Relaxed crystal structures

IrZnGa2 (Fm-3m), relaxed in r2SCAN:
{"group": "Fm-3m", "cell": {"a": 6.133}, "sites": [["Zn", "4a", 0, 0, 0], ["Ir", "4b", 0.5, 0.5, 0.5], ["Ga", "8c", 0.25, 0.25, 0.25]]}

LiCuGa2 (Fm-3m), relaxed in r2SCAN:
{"group": "Fm-3m", "cell": {"a": 6.027}, "sites": [["Li", "4a", 0, 0, 0], ["Cu", "4b", 0.5, 0.5, 0.5], ["Ga", "8c", 0.25, 0.25, 0.25]]}

LiReGa2 (I4/mmm), relaxed in r2SCAN:
{"group": "I4/mmm", "cell": {"a": 3.709, "c": 7.842}, "sites": [["Re", "2a", 0, 0, 0], ["Li", "2b", 0, 0, 0.5], ["Ga", "4d", 0, 0.5, 0.25]]}

CuZnGa2 (P4/mmm), relaxed in r2SCAN:
{"group": "P4/mmm", "cell": {"a": 2.747, "c": 7.755}, "sites": [["Cu", "1a", 0, 0, 0], ["Zn", "1b", 0, 0, 0.5], ["Ga", "2h", 0.5, 0.5, 0.2312]]}

NaPtGa2 (Fm-3m), relaxed in r2SCAN:
{"group": "Fm-3m", "cell": {"a": 6.323}, "sites": [["Na", "4a", 0, 0, 0], ["Pt", "4b", 0.5, 0.5, 0.5], ["Ga", "8c", 0.25, 0.25, 0.25]]}

LiRuGa2 (Fm-3m), relaxed in PBEsol:
{"group": "Fm-3m", "cell": {"a": 5.98}, "sites": [["Li", "4a", 0, 0, 0], ["Ru", "4b", 0.5, 0.5, 0.5], ["Ga", "8c", 0.25, 0.25, 0.25]]}

LiRuGa2 (P4/mmm), relaxed in PBEsol:
{"group": "P4/mmm", "cell": {"a": 3.095, "c": 5.63}, "sites": [["Ru", "1a", 0, 0, 0], ["Li", "1b", 0, 0, 0.5], ["Ga", "2h", 0.5, 0.5, 0.2453]]}

LiIrGa2 (P4/mmm), relaxed in r2SCAN:
{"group": "P4/mmm", "cell": {"a": 3.157, "c": 5.575}, "sites": [["Ir", "1a", 0, 0, 0], ["Li", "1b", 0, 0, 0.5], ["Ga", "2h", 0.5, 0.5, 0.2516]]}

RuCuGa2 (P4/mmm), relaxed in r2SCAN:
{"group": "P4/mmm", "cell": {"a": 3.11, "c": 5.539}, "sites": [["Ru", "1a", 0, 0, 0], ["Cu", "1b", 0, 0, 0.5], ["Ga", "2h", 0.5, 0.5, 0.248]]}
